Relaxed structures: amorphous La64Mg29Si7 oxide

A learned potential made each cell by melting and quenching, and DFT then relaxed it at 0 K.

A cell of the glass, with its volume free (La26Mg12O57Si3), relaxed in r2SCAN+rVV10:
98
Lattice="11.3986 0 0 0 11.3986 0 0 0 11.3986" pbc="T T T"
La 3.365 4.316 0.226
Mg 6.242 2.612 0.293
O 1.542 7.421 0.329
La 7.742 8.803 0.358
O 5.708 4.611 0.996
La 10.085 5.114 1.049
La 8.933 1.383 1.322
La 0.96 2.475 1.315
Mg 5.671 6.522 1.296
O 4.401 10.353 1.299
La 0.102 8.91 1.579
Mg 6.062 0.088 1.85
O 0.137 0.205 1.84
O 3.307 1.823 1.754
O 7.831 10.602 1.806
O 6.719 1.973 2.118
O 4.085 7.254 2.051
O 7.001 7.496 2.282
O 10.345 2.905 2.407
O 2.241 4.481 2.381
O 11.138 6.481 2.748
O 8.788 4.977 3.113
La 3.073 11.314 3.124
La 6.735 4.031 3.156
O 1.883 9.147 3.206
La 2.21 6.592 3.379
Mg 8.658 10.284 3.505
Mg 3.142 3.179 3.562
O 10.24 9.151 3.575
Mg 11.118 0.956 3.693
La 5.422 8.635 3.708
O 5.371 11.01 3.759
O 9.093 0.783 3.879
O 1.151 2.355 4.03
La 8.847 7.135 4.05
La 10.983 4.244 4.334
O 4.561 4.517 4.347
O 7.507 9.072 4.499
O 3.763 1.7 4.645
Mg 0.531 9.43 4.66
Mg 5.562 1.144 4.988
O 7.099 2.444 4.996
O 6.722 5.899 5.011
Si 8.462 1.568 5.189
O 4.221 7.002 5.239
O 0.373 11.29 5.217
O 1.269 5.543 5.435
Si 5.153 5.655 5.37
O 9.647 2.543 5.746
O 9.828 5.887 5.82
La 1.975 1.493 6.143
O 8.033 0.346 6.205
O 1.013 8.366 6.176
Mg 7.536 9.842 6.202
O 3.202 10.717 6.436
Mg 0.019 6.753 6.475
O 5.723 9.767 6.854
O 5.239 0.976 7.002
La 8.338 4.495 7.009
O 5.061 5.219 6.976
O 9.037 9.144 7.12
La 10.281 11.212 7.14
Si 4.588 10.886 7.243
La 2.679 5.882 7.336
O 2.541 3.404 7.403
O 0.677 1.011 8.147
La 4.806 3.115 8.119
La 1.93 9.367 8.07
O 7.649 6.381 8.361
O 0.461 6.68 8.445
La 5.812 7.857 8.44
O 9.871 3.997 8.634
O 7.13 3.169 8.657
O 3.487 7.803 8.749
O 11.18 9.743 8.72
O 4.375 10.765 8.858
La 6.999 0.174 9.042
La 9.644 8.006 8.992
O 9.144 0.683 9.145
La 0.693 3.296 9.139
O 7.296 9.304 9.502
O 2.751 5.114 9.595
Mg 9.032 2.612 9.708
Mg 1.2 6.231 10.235
La 7.194 5.186 10.3
O 4.764 2.877 10.382
La 11.365 11.343 10.422
O 1.981 2.033 10.64
O 2.083 10.24 10.662
O 5.728 7.192 10.832
La 3.733 0.594 10.947
O 10.557 2.087 10.987
O 8.846 6.597 11.123
O 6.305 0.651 11.159
O 0.618 4.602 11.237
O 9.973 9.383 11.252
O 8.128 3.335 11.397
La 3.517 8.467 11.394

A cell of the glass, with its volume free (La26Mg12O57Si3), relaxed in r2SCAN+rVV10:
98
Lattice="11.3867 0 0 0 11.3867 0 0 0 11.3867" pbc="T T T"
O 5.312 3.176 0.529
O 8.924 9.492 0.475
O 5.271 10.572 0.455
O 7.992 1.674 0.633
Mg 4.351 7.016 0.732
O 3.633 5.211 0.819
O 0.176 9.435 0.976
O 6.207 6.441 1.212
Mg 3.472 10.04 1.195
Mg 1.018 7.508 1.323
O 2.703 0.76 1.524
O 2.973 8.092 1.48
La 1.163 2.71 1.587
Si 10.101 8.963 1.578
O 10.2 7.363 1.73
O 9.295 4.464 1.754
O 0.664 5.398 1.801
La 7.066 11.171 1.776
O 11.239 0.851 1.946
Mg 8.359 2.855 2.186
La 5.375 4.435 2.702
Mg 6.538 7.431 2.904
O 9.83 9.8 2.92
O 3.5 10.193 3.131
La 1.105 10.593 3.136
Mg 3.712 1.318 3.164
O 3.158 3.312 3.193
La 2.328 5.574 3.244
O 6.659 9.376 3.245
O 5.654 1.018 3.304
O 8.518 1.225 3.286
La 10.039 5.494 3.514
O 4.627 6.673 3.471
Mg 3.393 8.298 3.487
Mg 10.363 1.283 3.644
O 11.243 3.104 3.74
O 7.313 3.834 3.716
O 1.408 7.905 3.661
O 8.021 6.874 4.147
La 5.153 10.46 4.738
O 0.094 0.319 4.935
La 8.563 9.248 4.87
O 2.932 0.866 4.975
La 7.195 1.772 5.057
La 1.35 2.513 5.363
O 1.408 5.315 5.353
O 3.601 8.989 5.655
La 7.16 5.355 5.8
O 4.875 4.572 5.904
La 1.331 8.055 6.098
O 8.479 0.043 6.188
O 10.274 8.699 6.305
O 6.649 9.272 6.26
Mg 3.134 5.245 6.368
O 9.685 5.242 6.378
O 5.5 0.848 6.561
O 7.237 3.27 6.899
Mg 0.284 5.016 7.095
O 11.223 2.255 7.167
La 3.172 11.109 7.161
La 10.581 11.272 7.295
O 3.191 6.865 7.393
La 5.188 7.983 7.461
O 1.264 9.901 7.593
La 4.929 2.952 7.745
O 2.187 4.153 7.679
O 7.137 6.522 7.865
O 0.524 6.866 7.878
La 9.632 7.151 7.89
La 7.002 11.192 8.148
La 9.133 3.295 8.229
O 3.138 1.522 8.519
O 4.847 10.072 8.468
O 8.977 1.073 8.978
O 10.956 4.644 8.998
La 1.077 2.595 9.179
O 9.698 9.49 9.296
La 2.376 6.073 9.367
O 5.921 1.602 9.47
O 0.364 0.334 9.632
O 4.63 4.554 9.756
O 7.088 9.159 9.926
La 0.97 9.406 9.93
O 7.995 4.197 10.121
O 4.58 7.425 10.143
La 6.692 6.115 10.252
O 8.887 7.232 10.347
Si 8.62 8.851 10.338
Mg 4.988 9.354 10.291
O 2.989 10.121 10.611
La 3.951 0.887 10.717
Mg 6.947 2.651 10.75
O 0.867 7.075 10.769
O 2.758 3.107 10.967
La 10.058 0.731 11.158
O 11.103 2.832 11.156
Si 4.092 4.019 11.202
La 10.359 5.317 11.267

A cell of the glass, with its volume free (La28Mg12O60Si3), relaxed in r2SCAN+rVV10:
103
Lattice="11.6032 0 0 0 11.6032 0 0 0 11.6032" pbc="T T T"
Mg 2.853 0.149 0.089
La 5.277 2.278 0.086
O 7.576 5.874 0.076
O 7.618 9.759 0.199
O 11.474 6.645 0.417
O 4.789 11.091 0.413
O 7.475 1.363 0.6
O 2.959 2.079 0.652
La 9.936 1.945 0.928
O 5.369 7.88 1.058
O 1.619 10.597 1.11
Mg 6.672 11.232 1.127
La 4.514 5.661 1.173
La 0.861 4.76 1.337
O 10.278 11.031 1.603
Mg 7.57 4.85 1.742
La 11.481 8.738 1.742
La 3.499 9.31 1.757
O 5.876 3.877 1.929
O 9.41 7.837 1.974
O 1.925 7.629 2.149
O 0.342 2.371 2.245
O 9.004 3.724 2.506
La 7.185 8.405 2.475
O 2.926 4.656 2.702
La 0.658 0.168 2.895
O 5.079 1.33 2.9
O 7.349 10.908 2.94
Mg 9.265 10.904 3.229
La 7.237 2.006 3.313
La 3.134 2.433 3.298
O 7.24 6.088 3.261
O 0.08 5.285 3.379
O 5.125 9.403 3.627
O 2.867 11.189 3.706
O 4.455 6.927 3.777
O 9.452 1.137 3.931
La 9.563 6.202 3.88
Mg 4.913 11.303 3.952
La 10.892 3.142 4.27
La 1.974 6.416 4.283
O 10.854 10.248 4.444
Si 4.593 8.282 4.657
O 1.166 1.612 4.787
La 5.771 5.185 4.948
O 8.715 8.053 4.888
O 6.833 3.153 5.315
O 3.133 8.61 5.316
O 0.182 7.372 5.447
O 3.909 3.366 5.597
Mg 10.408 8.702 5.648
O 5.612 11.573 5.712
O 9.996 4.945 5.811
O 5.633 8.193 5.921
La 1.816 10.614 5.871
O 1.52 4.457 6.08
La 9.458 0.188 6.205
O 3.744 5.848 6.32
O 10.325 2.255 6.394
Mg 7.503 7.618 6.353
Si 3.078 4.393 6.596
O 7.1 5.719 6.843
Mg 5.998 10.063 6.796
La 5.223 1.713 7.037
La 8.491 3.637 6.976
O 3.012 0.602 7.099
La 1.031 2.092 7.06
O 7.822 9.531 7.07
O 11.55 11.517 7.203
O 7.765 1.305 7.345
La 11.473 5.967 7.437
La 3.604 7.926 7.72
O 10.147 8.535 7.665
O 3.225 3.823 8.135
O 1.959 9.647 8.141
Si 8.754 9.091 8.343
O 4.888 9.931 8.397
O 0.215 3.599 8.629
O 1.994 6.472 8.634
Mg 3.286 11.086 8.708
O 9.926 5.797 9.24
O 7.891 7.989 9.202
O 9.077 10.432 9.202
O 4.955 6.84 9.33
O 5.581 1.441 9.41
O 8.405 3.348 9.402
La 0.075 10.738 9.375
Mg 3.646 5.315 9.524
La 6.882 5.457 9.51
La 7.887 1.044 9.603
Mg 10.266 3.961 9.756
O 2.053 0.552 9.907
La 1.762 2.921 10.297
La 5.646 8.979 10.524
O 10.153 0.663 10.639
O 5.075 4.371 10.625
La 1.541 7.527 10.605
O 3.283 8.837 10.932
O 10.931 9.139 11.012
La 9.411 7.178 11.074
O 2.522 5.317 11.212
O 11.276 3.451 11.329
Mg 9.446 10.491 11.441

A cell of the glass, with its volume free (La26Mg12O57Si3), relaxed in r2SCAN+rVV10:
98
Lattice="11.4077 0 0 0 11.4077 0 0 0 11.4077" pbc="T T T"
O 6.657 3.561 0.055
La 7.651 1.032 0.235
La 0.149 1.523 0.214
O 3.788 7.898 0.293
La 1.336 8.063 0.316
O 2.38 2.433 0.365
Mg 2.535 4.476 0.545
O 11.237 10.369 0.892
O 9.573 2.82 0.967
La 4.417 10.259 1.037
O 5.325 1.067 1.169
O 6.519 9.107 1.225
O 4.167 4.457 1.694
O 6.322 6.168 1.723
O 10.025 6.449 1.743
La 6.263 3.933 2.381
O 1.496 4.31 2.493
La 4.136 6.875 2.467
La 8.111 7.466 2.515
Mg 1.061 10.371 2.492
O 2.841 11.15 2.456
La 2.902 2.136 2.6
La 10.389 4.314 2.615
O 2.104 8.387 2.635
O 0.441 1.096 2.8
La 9.672 11.299 2.84
O 7.758 1.412 2.998
Mg 5.878 0.958 3.093
O 8.601 9.53 3.571
O 8.205 5.109 3.748
O 5.297 10.728 3.742
O 4.928 2.463 3.843
Si 1.821 4.795 4.038
Mg 1.126 7.714 4.249
O 4.956 8.107 4.2
O 0.272 9.692 4.201
O 3.086 5.767 4.269
O 0.506 5.7 4.49
O 10.314 3.184 4.724
La 3.272 9.969 4.671
O 2.025 3.372 4.842
O 9.76 0.327 5.128
O 8.123 7.415 5.14
La 6.691 9.648 5.099
La 0.518 1.265 5.229
Si 7.787 5.82 5.183
La 8.272 2.169 5.312
O 6.211 5.595 5.462
O 2.713 0.45 5.926
O 2.206 8.108 5.868
La 10.048 9.368 5.926
La 4.076 2.606 6.174
La 4.289 6.942 6.208
La 10.915 4.595 6.516
O 8.504 5.085 6.458
O 7.164 0.133 6.654
O 6.349 2.776 6.652
O 5.076 9.315 6.828
O 10.585 7.059 6.965
O 0.36 2.39 7.192
Mg 6.346 4.602 7.224
O 4.328 4.677 7.19
O 0.166 9.95 7.555
Mg 7.272 1.667 7.902
O 8.974 2.591 7.857
La 1.177 7.735 8.018
O 8.582 9.228 7.963
O 1.331 4.994 8.265
La 8.667 6.961 8.306
La 2.359 11.127 8.379
O 3.211 2.01 8.505
O 3.559 7.125 8.533
La 6.366 10.329 8.526
Mg 10.565 1.728 8.621
Mg 1.495 2.931 8.658
Mg 3.239 5.234 8.658
O 7.001 5.269 8.966
O 0.61 0.55 9.494
O 6.546 1.281 9.611
O 2.006 9.157 9.74
La 10.321 10.14 9.721
O 9.811 5.508 9.802
Mg 3.941 8.56 9.812
O 11.327 3.151 9.88
Mg 0.278 5.034 9.922
O 6.049 8.321 10.017
O 4.325 10.652 10.001
La 8.669 3.609 10.051
O 10.895 7.948 10.07
O 9.46 1.008 10.203
O 3.825 4.515 10.328
La 4.5 2.248 10.48
O 7.864 10.172 10.675
La 5.669 5.835 10.81
Si 7.141 8.793 11.161
Mg 9.911 6.781 11.266
O 8.155 7.537 11.258
O 1.215 5.814 11.376

A cell of the glass, with its volume free (La26Mg12O57Si3), relaxed in r2SCAN+rVV10:
98
Lattice="11.485 0 0 0 11.485 0 0 0 11.485" pbc="T T T"
Si 0.183 8.95 0.116
O 7.461 1.332 0.191
Si 2.448 2.8 0.204
O 7.163 4.247 0.165
La 9.342 0.052 0.278
La 6.182 9.715 0.358
La 9.343 4.36 0.484
O 1.452 4.026 0.636
O 3.942 3.085 0.806
O 4.355 11.17 0.77
O 4.872 7.817 0.887
O 1.255 8.031 0.937
O 1.897 1.448 0.985
O 10.475 9.364 1.152
Mg 8.926 8.16 1.401
Mg 0.182 2.235 1.478
La 6.272 2.688 1.72
O 9.595 6.308 1.756
O 8.025 9.99 1.874
O 10.466 0.808 2.285
Mg 3.44 4.294 2.315
La 3.295 8.219 2.448
La 3.468 0.593 2.557
O 8.241 3.437 2.657
O 2.634 5.981 2.8
La 0.155 5.766 2.937
O 11.263 3.41 3.041
O 5.368 4.64 2.965
O 2.233 10.319 3.243
La 11.397 10.369 3.232
Mg 9.657 2.286 3.258
La 7.532 5.721 3.606
O 5.523 1.45 3.729
O 4.961 9.655 3.722
O 2.819 3.021 3.813
Mg 7.958 9.978 3.842
O 0.469 7.928 4.108
O 7.705 8.064 4.368
O 9.88 5.826 4.505
O 9.743 9.997 4.677
Mg 5.455 11.168 4.819
Mg 4.214 2.368 4.945
La 3.861 5.376 5.029
O 2.98 7.773 5.057
Mg 5.811 8.439 5.073
O 9.608 2.183 5.173
La 0.806 2.429 5.172
O 0.601 0.182 5.285
Si 1.414 7.376 5.337
O 7.302 11.216 5.334
O 1.256 5.757 5.413
La 7.133 2.251 5.533
Mg 9.736 4.196 5.537
O 5.734 6.549 5.458
O 3.844 0.608 5.627
O 7.83 4.429 5.564
La 9.773 7.871 5.693
La 2.632 10.134 5.666
O 5.112 3.513 6.209
La 9.636 0.08 6.512
O 0.925 8.243 6.627
O 5.026 9.516 6.593
O 11.062 3.928 6.905
O 2.171 2.827 7.119
Mg 1.386 4.869 7.213
O 3.292 5.647 7.32
La 6.839 5.61 7.289
Mg 3.157 1.112 7.413
O 7.718 1.376 7.626
O 9.051 6.504 7.625
O 9.69 9.401 7.574
O 2.33 10.913 7.931
La 6.181 10.933 8.156
Mg 10.279 5.173 8.297
La 4.058 7.868 8.279
O 10.904 0.544 8.471
La 3.972 3.782 8.611
La 0.401 9.684 8.576
O 4.649 1.168 8.707
O 6.34 7.293 8.9
O 6.161 4.258 9.043
O 0.627 5.126 9.034
La 0.017 2.556 9.224
La 8.574 8.208 9.374
O 9.367 3.987 9.527
O 2.222 8.288 9.455
La 7.513 2.55 9.638
O 4.841 9.838 9.692
O 7.787 10.332 9.997
O 2.392 2.435 10.106
O 3.796 5.746 10.072
La 3.12 11.195 10.289
O 10.952 8.101 10.372
La 1.706 6.349 10.632
La 5.874 6.127 11.043
O 0.757 10.345 10.967
O 10.483 2.257 11.389
O 7.691 7.657 11.47

A cell of the glass, with its volume free (La28Mg12O60Si3), relaxed in r2SCAN+rVV10:
103
Lattice="11.7192 0 0 0 11.7192 0 0 0 11.7192" pbc="T T T"
O 4.731 1.154 0.129
O 9.207 2.841 0.22
La 3.333 8.13 0.184
La 2.154 0.458 0.494
O 5.431 7.188 0.649
O 0.634 8.128 0.706
La 9.736 9.35 0.669
O 0.14 1.818 0.801
O 7.252 9.648 0.78
O 7.15 0.914 1.003
La 4.922 4.926 1.138
La 9.148 5.118 1.084
O 11.536 5.454 1.167
O 3.023 10.18 1.245
O 8.752 7.387 1.262
Si 5.625 1.248 1.494
La 1.265 3.659 1.685
O 2.894 6.265 1.763
Mg 7.43 11.055 2.138
O 9.455 11.194 2.198
La 9.855 1.843 2.435
O 2.625 1.85 2.425
O 5.524 2.631 2.386
La 6.829 7.881 2.454
O 5.336 11.708 2.527
La 0.823 7.084 2.704
O 6.172 5.514 2.997
Mg 3.874 10.366 2.984
O 9.252 4.141 3.172
O 0.047 2.926 3.459
Mg 3.965 2.689 3.612
O 4.651 8.694 3.801
O 11.181 8.649 3.93
O 7.323 10.187 3.877
O 3.173 4.391 4.069
O 8.315 1.696 4.392
La 9.654 10.328 4.406
La 1.5 1.148 4.473
La 7.377 3.996 4.466
Mg 10.699 4.178 4.626
La 4.587 6.352 4.579
O 2.766 10.734 4.579
O 0.145 5.756 4.694
La 6.243 0.594 4.823
O 7.144 7.464 4.773
O 11.121 0.394 4.897
Mg 6.136 9.143 5.101
O 4.095 1.542 5.159
Mg 3.447 9.082 5.511
O 2.505 7.29 5.669
La 1.857 4.863 5.949
O 9.108 4.243 6.049
O 5.774 4.955 6.082
La 0.046 7.833 6.09
O 5.425 10.665 6.082
Mg 3.587 11.608 6.238
O 0.122 3.362 6.393
O 5.159 7.986 6.629
O 9.378 11.071 6.65
La 9.355 1.732 6.742
Mg 11.534 11.421 6.697
O 1.765 0.64 6.837
O 6.923 1.668 6.893
La 7.295 6.892 6.953
O 9.658 7.427 7.206
O 0.15 9.684 7.429
O 3.313 9.833 7.412
O 0.735 6.163 7.775
Mg 5.291 4.339 7.896
La 10.348 5.138 7.87
Mg 5.411 9.693 7.922
La 3.199 7.538 8.306
O 11.251 0.595 8.442
Si 6.393 1.321 8.381
La 0.94 2.407 8.377
O 3.317 4.545 8.375
La 9.57 9.576 8.518
O 7.297 8.924 8.64
O 5.495 11.712 8.698
O 9.996 2.966 8.77
O 6.621 5.504 8.829
La 1.81 10.869 8.806
O 5.567 2.646 8.919
O 7.714 1.221 9.36
O 4.844 8.44 9.774
O 2.497 1.206 9.859
Si 2.749 4.66 9.941
O 1.983 8.773 9.88
La 7.93 3.656 10.059
O 1.196 4.147 10.061
Mg 4.188 2.074 10.216
O 9.634 5.483 10.212
O 10.593 8.428 10.337
O 2.743 6.222 10.368
La 6.771 7.228 10.48
O 9.047 10.827 10.639
La 10.356 1.094 10.661
La 0.086 6.381 10.707
La 6.779 11.08 10.753
Mg 0.512 9.29 10.936
O 3.666 3.803 10.984
O 0.384 11.145 11.014
O 6.957 4.971 11.682
